Relaxed surfaces of VNa2O3 (C2/m)

Miller indices refer to the conventional cell with roughly a = 5.2 Å, b = 9.1 Å, c = 5.6 Å, beta = 108.2°. A slab's termination, or an adsorbate's site, needn't be the most stable one. Unless it was free, the lattice is the bulk crystal's, which may come from another functional.

A (10-1) slab (20 Na, 30 O and 10 V atoms, net moment 10 μB), relaxed in r2SCAN+rVV10:
60
Lattice="6.3394 0 0 0 9.2297 0 0 0 24.1079" pbc="T T F"
O 5.05 2.703 7.37
O 5.05 6.527 7.37
O 1.054 0 7.486
Na 3.1 1.428 7.523
Na 0.014 4.615 7.487
Na 3.1 7.802 7.523
Na 3.108 4.615 7.551
O 4.914 0 7.796
V 6.181 1.499 7.899
V 6.181 7.73 7.899
O 1.443 2.825 8.052
O 1.443 6.405 8.052
O 6.276 1.665 9.716
O 6.276 7.565 9.716
Na 1.488 0 9.821
O 2.714 4.615 9.788
Na 4.545 0 9.933
V 1.425 3.131 9.894
Na 4.591 3.16 9.907
O 0.14 4.615 9.852
V 1.425 6.099 9.894
Na 4.591 6.07 9.907
O 2.916 1.714 10.209
O 2.916 7.516 10.209
O 1.371 2.942 11.738
O 1.371 6.288 11.738
O 1.591 0 12.045
O 4.121 0 12.063
Na 6.026 1.448 12.054
V 2.856 1.482 12.054
Na 2.856 4.615 12.054
Na 6.026 4.615 12.054
V 2.856 7.747 12.054
Na 6.026 7.782 12.054
O 4.341 2.942 12.369
O 4.341 6.288 12.369
O 2.795 1.714 13.899
O 2.795 7.516 13.899
Na 1.167 0 14.175
V 4.286 3.131 14.214
Na 1.121 3.16 14.201
Na 1.121 6.07 14.201
V 4.286 6.099 14.214
Na 4.224 0 14.287
O 2.998 4.615 14.32
O 5.572 4.615 14.256
O 5.775 1.665 14.392
O 5.775 7.565 14.392
O 4.269 2.825 16.056
O 4.269 6.405 16.056
V 5.871 1.499 16.209
V 5.871 7.73 16.209
O 0.797 0 16.311
O 4.657 0 16.622
Na 2.612 1.428 16.585
Na 2.604 4.615 16.557
Na 5.698 4.615 16.621
Na 2.612 7.802 16.585
O 0.662 2.703 16.738
O 0.662 6.527 16.738

A (131) slab (20 Na, 30 O and 10 V atoms, net moment 10 μB), relaxed in r2SCAN+rVV10:
60
Lattice="7.0789 0 0 3.0865 8.12 0 0 0 24.0694" pbc="T T F"
O 8.071 5.917 7.297
O 3.347 1.109 7.363
O 7.104 2.495 7.401
Na 4.547 3 7.438
Na 6.05 7.011 7.389
Na 5.871 0.34 7.455
Na 3.276 5.625 7.512
O 2.25 3.565 7.783
V 7.519 4.356 7.806
V 1.783 1.72 7.86
O 5.565 4.876 7.874
O 3.989 7.943 7.964
O 1.747 1.529 9.669
O 7.33 4.456 9.655
Na 3.926 0.979 9.777
Na 6.735 2.323 9.83
V 5.377 4.957 9.761
O 3.583 5.841 9.76
Na 8.267 6.423 9.813
V 4.1 7.659 9.767
O 5.87 6.88 9.861
O 6.121 0.24 10.004
O 4.732 3.301 9.994
Na 2.541 3.748 9.992
O 3.965 7.916 11.694
V 6.074 0.369 11.893
O 5.444 4.795 11.883
O 4.244 1.293 11.967
Na 1.871 1.735 12.035
Na 7.666 4.429 12.01
Na 3.414 5.795 12.035
O 6.578 2.176 12.103
Na 6.242 7.16 12.059
V 4.748 3.1 12.176
O 8.464 6.794 12.187
O 2.864 3.673 12.375
O 6.089 0.168 14.075
O 4.7 3.229 14.065
Na 4.288 7.841 14.077
Na 4.086 1.146 14.24
O 8.038 4.709 14.209
Na 6.895 2.49 14.293
V 2.729 3.93 14.302
Na 5.64 5.166 14.256
O 3.246 5.748 14.309
V 8.53 6.632 14.308
O 1.995 1.94 14.401
O 6.578 7.133 14.414
O 2.839 3.646 16.106
V 1.959 1.749 16.21
O 8.343 6.713 16.195
V 6.389 7.233 16.264
O 4.578 8.024 16.286
Na 6.274 0.469 16.632
Na 4.95 3.129 16.615
Na 3.553 5.964 16.558
O 3.717 0.974 16.668
O 7.474 2.36 16.707
Na 7.858 4.578 16.681
O 5.837 5.672 16.772

A (10-1) slab (32 Na, 48 O and 16 V atoms, net moment 16 μB), relaxed in r2SCAN+rVV10 with the first 28 atoms held:
96
Lattice="6.3394 0 0 0 9.2297 0 0 0 30.606" pbc="T T F"
O 4.341 2.912 12.366
O 4.341 6.318 12.366
O 2.799 1.703 13.908
O 2.799 7.527 13.908
Na 1.114 0 14.22
Na 4.284 0 14.22
V 4.284 3.128 14.22
Na 1.114 3.155 14.22
O 3.006 4.615 14.247
O 5.562 4.615 14.193
Na 1.114 6.075 14.22
V 4.284 6.102 14.22
O 5.769 1.703 14.532
O 5.769 7.527 14.532
O 4.227 2.912 16.074
O 4.227 6.318 16.074
O 0.65 0 16.359
O 4.434 0 16.413
Na 2.542 1.46 16.386
V 5.712 1.487 16.386
Na 2.542 4.615 16.386
Na 5.712 4.615 16.386
V 5.712 7.742 16.386
Na 2.542 7.769 16.386
O 0.858 2.912 16.698
O 0.858 6.318 16.698
O 5.655 1.703 18.24
O 5.655 7.527 18.24
O 5.048 2.703 7.373
O 5.048 6.527 7.373
O 1.054 0 7.489
Na 3.098 1.425 7.527
Na 0.013 4.615 7.486
Na 3.107 4.615 7.547
Na 3.098 7.805 7.527
O 4.914 0 7.794
V 6.18 1.499 7.899
V 6.18 7.73 7.899
O 1.442 2.824 8.051
O 1.442 6.406 8.051
O 6.274 1.666 9.718
O 6.274 7.563 9.718
Na 1.477 0 9.835
O 0.139 4.615 9.847
O 2.713 4.615 9.782
Na 4.543 0 9.929
V 1.423 3.13 9.893
Na 4.585 3.155 9.903
V 1.423 6.1 9.893
Na 4.585 6.075 9.903
O 2.908 1.708 10.209
O 2.908 7.522 10.209
O 1.374 2.942 11.738
O 1.374 6.288 11.738
O 4.123 0 12.048
Na 2.873 4.615 12.035
Na 6.027 4.615 12.038
O 1.58 0 12.074
V 2.855 1.484 12.055
Na 6.034 1.456 12.063
V 2.855 7.745 12.055
Na 6.034 7.774 12.063
Na 3.962 3.159 18.543
O 2.077 4.615 18.532
Na 3.962 6.071 18.543
Na 0.783 0 18.571
Na 3.969 0 18.568
V 0.801 3.13 18.551
O 5.873 4.615 18.558
V 0.801 6.099 18.551
O 2.282 1.673 18.868
O 2.282 7.557 18.868
O 0.748 2.907 20.397
O 0.748 6.323 20.397
V 2.233 1.485 20.713
Na 5.41 1.46 20.703
Na 5.452 4.615 20.677
V 2.233 7.745 20.713
Na 5.41 7.77 20.703
O 0.943 0 20.824
O 3.518 0 20.759
Na 2.18 4.615 20.771
O 3.722 2.949 20.888
O 3.722 6.281 20.888
O 2.215 1.791 22.555
O 2.215 7.439 22.555
V 3.816 3.116 22.707
V 3.816 6.114 22.707
O 5.082 4.615 22.812
Na 0.55 0 23.059
Na 3.644 0 23.12
Na 0.559 3.19 23.079
O 2.603 4.615 23.117
Na 0.559 6.04 23.079
O 4.948 1.912 23.233
O 4.948 7.318 23.233
